Relaxed crystal structures

NdGa (Cmcm), relaxed in PBE:
{"group": "Cmcm", "cell": {"a": 4.479, "b": 11.34, "c": 4.178}, "sites": [["Nd", "4c", 0, 0.1407, 0.25], ["Ga", "4c", 0, 0.4289, 0.25]]}

NdNiGa (Pnma), relaxed in PBE:
{"group": "Pnma", "cell": {"a": 7.17, "b": 4.47, "c": 7.275}, "sites": [["Nd", "4c", 0.0282, 0.25, 0.693], ["Ni", "4c", 0.3089, 0.25, 0.4123], ["Ga", "4c", 0.176, 0.25, 0.0867]]}

NdCuGa (Pnma), relaxed in PBE:
{"group": "Pnma", "cell": {"a": 7.441, "b": 4.522, "c": 7.317}, "sites": [["Nd", "4c", 0.0157, 0.25, 0.703], ["Cu", "4c", 0.3151, 0.25, 0.4207], ["Ga", "4c", 0.1913, 0.25, 0.0925]]}

NdCoGa (Pnma), relaxed in PBE:
{"group": "Pnma", "cell": {"a": 7.346, "b": 4.559, "c": 6.813}, "sites": [["Nd", "4c", 0.0347, 0.25, 0.6892], ["Co", "4c", 0.3549, 0.25, 0.4362], ["Ga", "4c", 0.1879, 0.25, 0.1148]]}

NdNiGa (Pnma), no spin, relaxed in PBE:
{"group": "Pnma", "cell": {"a": 7.173, "b": 4.472, "c": 7.269}, "sites": [["Nd", "4c", 0.0284, 0.25, 0.6929], ["Ni", "4c", 0.3092, 0.25, 0.4126], ["Ga", "4c", 0.1761, 0.25, 0.087]]}

Nd2CoNiGa2 (Pmc21), relaxed in PBE:
{"group": "Pmc2_1", "cell": {"a": 4.55, "b": 6.854, "c": 7.378}, "sites": [["Nd", "2a", 0, 0.4359, 0.032], ["Nd", "2b", 0.5, 0.0625, 0.9662], ["Co", "2a", 0, 0.1834, 0.3533], ["Ni", "2b", 0.5, 0.3202, 0.6457], ["Ga", "2a", 0, 0.8672, 0.1858], ["Ga", "2b", 0.5, 0.6429, 0.8093]]}

NdNiGa (P-62m), relaxed in PBE:
{"group": "P-62m", "cell": {"a": 7.093, "c": 3.992}, "sites": [["Nd", "3g", 0.5834, 0, 0.5], ["Ga", "3f", 0.2341, 0, 0], ["Ni", "2c", "1/3", "2/3", 0], ["Ni", "1b", 0, 0, 0.5]]}

Nd3Ni2CuGa3 (P-62m), relaxed in PBE:
{"group": "P-62m", "cell": {"a": 7.167, "c": 3.975}, "sites": [["Nd", "3g", 0.5815, 0, 0.5], ["Ga", "3f", 0.2417, 0, 0], ["Ni", "2c", "1/3", "2/3", 0], ["Cu", "1b", 0, 0, 0.5]]}

Nd3CoNi2Ga3 (P-62m), relaxed in PBE:
{"group": "P-62m", "cell": {"a": 7.153, "c": 3.916}, "sites": [["Nd", "3g", 0.5848, 0, 0.5], ["Ga", "3f", 0.2333, 0, 0], ["Ni", "2c", "1/3", "2/3", 0], ["Co", "1b", 0, 0, 0.5]]}

NdNiGa2 (Cmmm), relaxed in PBE:
{"group": "Cmmm", "cell": {"a": 4.216, "b": 17.566, "c": 4.168}, "sites": [["Nd", "4j", 0, 0.3583, 0.5], ["Ni", "4i", 0, 0.0729, 0], ["Ga", "4i", 0, 0.209, 0], ["Ga", "2d", 0, 0, 0.5], ["Ga", "2b", 0.5, 0, 0]]}

Nd4Ni5Ga3 (Pm), relaxed in PBE:
{"group": "Pm", "cell": {"a": 7.084, "b": 4.3, "c": 7.505, "beta": 88.4}, "sites": [["Nd", "1a", 0.028, 0, 0.697], ["Nd", "1a", 0.5195, 0, 0.8114], ["Nd", "1b", 0.9994, 0.5, 0.2861], ["Nd", "1b", 0.4874, 0.5, 0.1931], ["Ni", "1a", 0.3103, 0, 0.4035], ["Ni", "1a", 0.8009, 0, 0.0885], ["Ni", "1b", 0.7078, 0.5, 0.5922], ["Ni", "1b", 0.204, 0.5, 0.9014], ["Ni", "1a", 0.1945, 0, 0.0821], ["Ga", "1a", 0.6857, 0, 0.4214], ["Ga", "1b", 0.8278, 0.5, 0.9166], ["Ga", "1b", 0.3371, 0.5, 0.5769]]}

Nd3CoNi2Ga3 (P-6), relaxed in PBE:
{"group": "P-6", "cell": {"a": 7.071, "c": 3.985}, "sites": [["Nd", "3k", 0.5813, -0.0034, 0.5], ["Ga", "3j", 0.2331, 0.9945, 0], ["Co", "1c", "1/3", "2/3", 0], ["Ni", "1e", "2/3", "1/3", 0], ["Ni", "1b", 0, 0, 0.5]]}
